Relaxed structures from a DFT study of Cl on O's site in amorphous In-Ga oxide (In:Ga = 2:1)

They can include metastable forms and reference structures, such as a clean host or a free molecule. Learned potentials proposed many of the starting structures, and made any amorphous part.

A periodic cell (Ga24In48O108), relaxed in r2SCAN:
180
Lattice="13.1454 0 0 0 13.1454 0 0 0 13.1454" pbc="T T T"
Ga 10.753 2.609 0.126
Ga 4.726 2.703 0.071
In 7.546 0.904 0.161
O 11.794 5.893 0.329
O 3.368 11.647 0.439
O 9.667 8.174 0.508
O 4.653 6.552 0.588
O 11.255 10.755 0.605
In 12.156 12.681 0.598
O 2.304 8.675 0.828
O 5.92 12.777 0.787
O 3.724 1.138 0.95
O 9.008 2.317 0.927
O 7.156 5.477 0.859
O 7.199 9.843 0.854
O 0.668 0.895 1.009
O 1.428 5.652 0.957
In 9.169 10.656 0.99
O 8.933 12.751 0.953
O 6.276 2.359 1.137
O 3.54 3.728 1.143
In 7.723 7.554 1.066
In 12.968 4.431 1.466
In 5.408 10.946 1.612
Ga 12.556 9.746 1.671
O 0.991 10.929 1.743
In 10.789 6.803 1.874
In 2.299 12.881 1.862
O 11.394 2.88 1.982
In 7.806 3.838 1.997
O 12.757 7.886 2.031
O 4.457 9.289 2.394
In 9.58 0.878 2.514
In 5.202 1.014 2.502
O 9.291 5.353 2.636
In 5.257 5.976 2.572
O 11.537 13.116 2.587
Ga 2.846 3.68 2.798
In 2.443 9.604 2.812
In 12.943 1.608 2.924
O 6.82 7.394 2.871
O 1.04 3.358 3.019
O 9.408 11.082 2.999
O 4.028 12.318 3.059
O 6.15 4.224 3.243
O 12.134 5.478 3.197
O 9.944 7.991 3.333
O 11.96 10.107 3.437
O 8.786 2.607 3.581
O 3.535 5.195 3.563
O 6.366 10.967 3.598
O 1.419 0.414 3.748
Ga 0.253 6.871 3.653
O 3.849 2.357 3.759
In 10.475 4 3.821
O 1.85 7.906 3.842
Ga 10.987 11.664 3.903
In 5.741 8.879 4.131
O 6.241 0.483 4.188
In 8.543 6.821 4.38
O 9.548 0.137 4.549
O 1.58 10.623 4.544
O 11.95 2.54 4.612
Ga 10.92 8.897 4.624
In 8.191 10.848 4.641
Ga 4.988 11.847 4.624
O 4.783 7.109 4.699
O 1.213 5.711 4.86
In 5.15 3.725 4.969
Ga 2.953 6.52 4.967
O 7.681 8.755 5.006
Ga 0.824 12.216 4.95
In 7.854 1.434 5.135
O 12.441 7.772 5.082
O 12.167 12.458 5.223
In 0.348 3.905 5.279
O 4.485 10.135 5.295
In 3.013 1.266 5.365
O 10.248 10.523 5.398
O 9.82 5.197 5.451
O 7.175 5.766 5.503
In 1.017 8.993 5.724
In 11.061 1.021 5.941
O 4.2 12.77 6.049
O 6.803 3.034 6.081
O 9.934 7.929 6.073
O 4.104 5.216 6.236
O 1.781 2.792 6.295
Ga 5.68 6.379 6.371
O 2.555 7.762 6.435
O 1.599 13.052 6.434
In 11.322 6.445 6.482
O 4.399 2.368 6.612
O 9.504 2.377 6.601
O 7.48 10.822 6.6
In 8.2 4.419 6.842
O 12.32 4.688 6.809
O 7.293 0.575 7.031
O 12.668 9.87 7.035
In 8.304 8.91 7.107
In 3.998 9.177 7.102
O 5.84 8.061 7.168
In 10.967 11.07 7.314
Ga 3.08 12.065 7.415
O 12.279 1.818 7.453
O 2.152 10.408 7.472
In 3.204 3.932 7.634
O 10.21 12.989 7.57
Ga 5.996 2.055 7.707
O 6.417 5.401 7.932
In 6.42 11.991 7.87
Ga 8.88 1.207 8.002
In 0.997 1.346 7.977
In 11.266 3.488 8.196
O 4.564 11.103 8.21
O 9.517 4.705 8.497
Ga 0.667 10.002 8.505
O 9.561 10.091 8.482
O 11.255 6.908 8.561
O 7.588 2.543 8.654
O 8.205 7.546 8.724
O 2.549 0.06 8.83
O 5.429 0.67 9.002
O 4.792 3.282 9.015
O 2.17 5.366 8.953
O 2.091 2.743 9.064
Ga 9.552 6.423 9.206
In 6.12 7.668 9.221
O 3.919 8.503 9.16
O 0.728 8.344 9.301
O 10.061 1.944 9.392
Ga 5.857 4.674 9.528
O 12.942 11.226 9.524
O 7.693 12.226 9.565
O 12.472 4.004 9.847
In 2.479 7.214 9.795
Ga 1.149 4.182 9.948
Ga 12.295 7.576 9.919
O 6.371 9.634 9.895
In 3.732 1.66 10.047
Ga 9.027 10.992 9.991
O 0.097 1.046 10.28
O 5.16 6.237 10.348
In 4.349 10.347 10.257
In 1.345 12.427 10.447
Ga 6.438 0.195 10.53
In 11.218 0.621 10.453
In 8.554 3.041 10.502
O 7.253 4.582 10.717
O 10.502 11.873 10.716
O 11.135 8.713 10.831
O 2.372 10.627 10.82
O 9.899 6.396 11.012
O 13.113 6.415 11.105
O 7.787 1.196 11.313
O 5.313 12.017 11.309
In 11.95 10.487 11.447
O 2.559 0.652 11.597
O 1.868 3.705 11.581
In 11.559 4.993 11.554
O 8.83 9.933 11.571
Ga 9.544 8.088 11.749
O 5.066 1.439 11.759
O 10.04 3.592 11.86
O 2.618 7.043 11.88
In 6.761 9.578 11.923
O 4.754 4.157 12.056
O 7.451 7.564 12.085
In 0.872 1.926 12.191
In 6.216 5.697 12.186
O 0.228 11.898 12.22
O 4.701 9.342 12.266
O 11.236 0.953 12.55
Ga 4.289 13.033 12.644
O 12.564 3.339 12.816
In 2.983 5.088 12.776
O 13.127 9.229 12.808
In 1.792 10.417 12.839
In 0.53 7.242 13.099
Ga 3.775 8.026 13.107
